Relaxed structures from a DFT study of a free-standing 1.84 nm thick (010) film of NiSi (Pnma); 11 atomic layers, with 3.5 O atoms/nm² adsorbed in an ordered layer on the top face

They can include metastable forms, forms that only their symmetry keeps from distorting, and reference structures, such as a clean host or a free molecule. Many lattices were held, and may come from another functional.

A film (22 Ni, 1 O and 22 Si atoms), relaxed in PBEsol:
45
Lattice="5.1166 0 0 0 5.5713 0 0 0 31.7" pbc="T T F"
Si 3.456 3.191 7.61
Si 0.894 5.194 7.609
Ni 2.627 1.067 7.674
Ni 0.069 1.746 7.68
Si 4.181 0.486 9.216
Si 1.626 2.328 9.215
Ni 5.076 3.857 9.224
Ni 2.516 4.529 9.215
Ni 2.609 1.062 10.902
Ni 0.049 1.76 10.902
Si 3.479 3.272 10.868
Si 0.926 5.124 10.866
Si 4.205 0.481 12.544
Si 1.651 2.345 12.542
Ni 5.074 3.856 12.542
Ni 2.515 4.544 12.549
Ni 2.616 1.073 14.206
Ni 0.057 1.765 14.195
Si 3.49 3.284 14.211
Si 0.932 5.127 14.205
Si 4.22 0.506 15.871
Si 1.652 2.348 15.863
Ni 5.091 3.864 15.872
Ni 2.533 4.556 15.879
Ni 2.626 1.082 17.52
Ni 0.074 1.775 17.544
Si 3.515 3.283 17.536
Si 0.932 5.13 17.547
Si 4.219 0.51 19.196
Si 1.67 2.353 19.198
Ni 5.098 3.873 19.249
Ni 2.545 4.566 19.163
Ni 0.068 1.765 20.842
Si 1.011 5.178 20.841
Ni 2.655 1.096 20.861
Si 3.452 3.311 20.875
Ni 5.114 3.86 22.325
Si 4.197 0.427 22.481
Si 1.698 2.383 22.496
Ni 2.522 4.514 22.691
Ni 0.145 1.694 23.892
Ni 2.689 1.15 24.041
Si 3.788 3.343 24.212
Si 0.824 5.139 24.178
O 4.938 4.182 25.199

A film (22 Ni, 1 O and 22 Si atoms), relaxed in PBEsol:
45
Lattice="5.1166 0 0 0 5.5713 0 0 0 31.7" pbc="T T F"
Si 3.406 3.184 7.583
Si 0.85 5.187 7.601
Ni 2.581 1.058 7.654
Ni 0.02 1.736 7.667
Si 4.129 0.473 9.199
Si 1.581 2.318 9.198
Ni 5.026 3.844 9.201
Ni 2.468 4.515 9.205
Si 0.87 5.107 10.849
Ni 2.555 1.045 10.888
Ni 5.114 1.743 10.878
Si 3.429 3.254 10.852
Si 4.151 0.462 12.524
Si 1.588 2.322 12.527
Ni 5.015 3.833 12.525
Ni 2.457 4.522 12.531
Ni 2.55 1.042 14.184
Ni 5.109 1.735 14.187
Si 3.426 3.253 14.188
Si 0.864 5.097 14.191
Si 1.582 2.309 15.848
Si 4.145 0.463 15.852
Ni 5.018 3.825 15.856
Ni 2.459 4.518 15.852
Ni 2.547 1.034 17.503
Ni 5.107 1.727 17.524
Si 3.424 3.241 17.513
Si 0.862 5.084 17.527
Si 4.128 0.452 19.175
Si 1.59 2.306 19.178
Ni 5.005 3.818 19.197
Ni 2.456 4.505 19.168
Ni 2.539 1.03 20.842
Ni 5.098 1.738 20.801
Si 0.889 5.098 20.822
Si 3.371 3.234 20.89
Si 4.127 0.427 22.423
Ni 5.017 3.815 22.394
Si 1.571 2.257 22.547
Ni 2.422 4.465 22.613
Ni 5.043 1.719 23.965
Ni 2.608 0.917 24.119
Si 0.723 5.195 24.151
Si 3.75 3.902 24.396
O 3.548 2.381 25.047

A film (22 Ni, 1 O and 22 Si atoms), relaxed in r2SCAN:
45
Lattice="5.1166 0 0 0 5.5713 0 0 0 31.7" pbc="T T F"
Ni 0.06 1.739 7.649
Si 3.448 3.175 7.574
Si 0.887 5.199 7.574
Ni 2.619 1.062 7.654
Si 4.182 0.47 9.181
Si 1.621 2.331 9.18
Ni 5.073 3.859 9.184
Ni 2.515 4.512 9.187
Si 3.47 3.25 10.839
Si 0.908 5.116 10.842
Ni 2.592 1.057 10.872
Ni 0.035 1.74 10.875
Si 4.196 0.46 12.521
Si 1.635 2.338 12.52
Ni 5.064 3.844 12.522
Ni 2.507 4.523 12.515
Ni 2.59 1.056 14.175
Ni 0.032 1.738 14.184
Si 3.465 3.251 14.182
Si 0.908 5.112 14.184
Si 4.187 0.464 15.843
Si 1.638 2.324 15.849
Ni 5.07 3.84 15.852
Ni 2.511 4.522 15.85
Ni 2.592 1.054 17.522
Ni 0.029 1.739 17.5
Si 3.453 3.256 17.526
Si 0.917 5.12 17.511
Ni 5.067 3.84 19.146
Si 4.191 0.466 19.175
Si 1.623 2.328 19.171
Ni 2.503 4.524 19.22
Ni 2.575 1.073 20.824
Ni 0.043 1.731 20.838
Si 3.515 3.22 20.819
Si 0.845 5.097 20.861
Ni 2.51 4.538 22.311
Si 4.21 0.445 22.48
Si 1.586 2.413 22.468
Ni 5.034 3.897 22.693
Ni 2.652 1.138 23.864
Ni 0.085 1.67 24.034
Si 3.323 3.258 24.169
Si 1.195 5.057 24.21
O 2.325 4.204 25.186
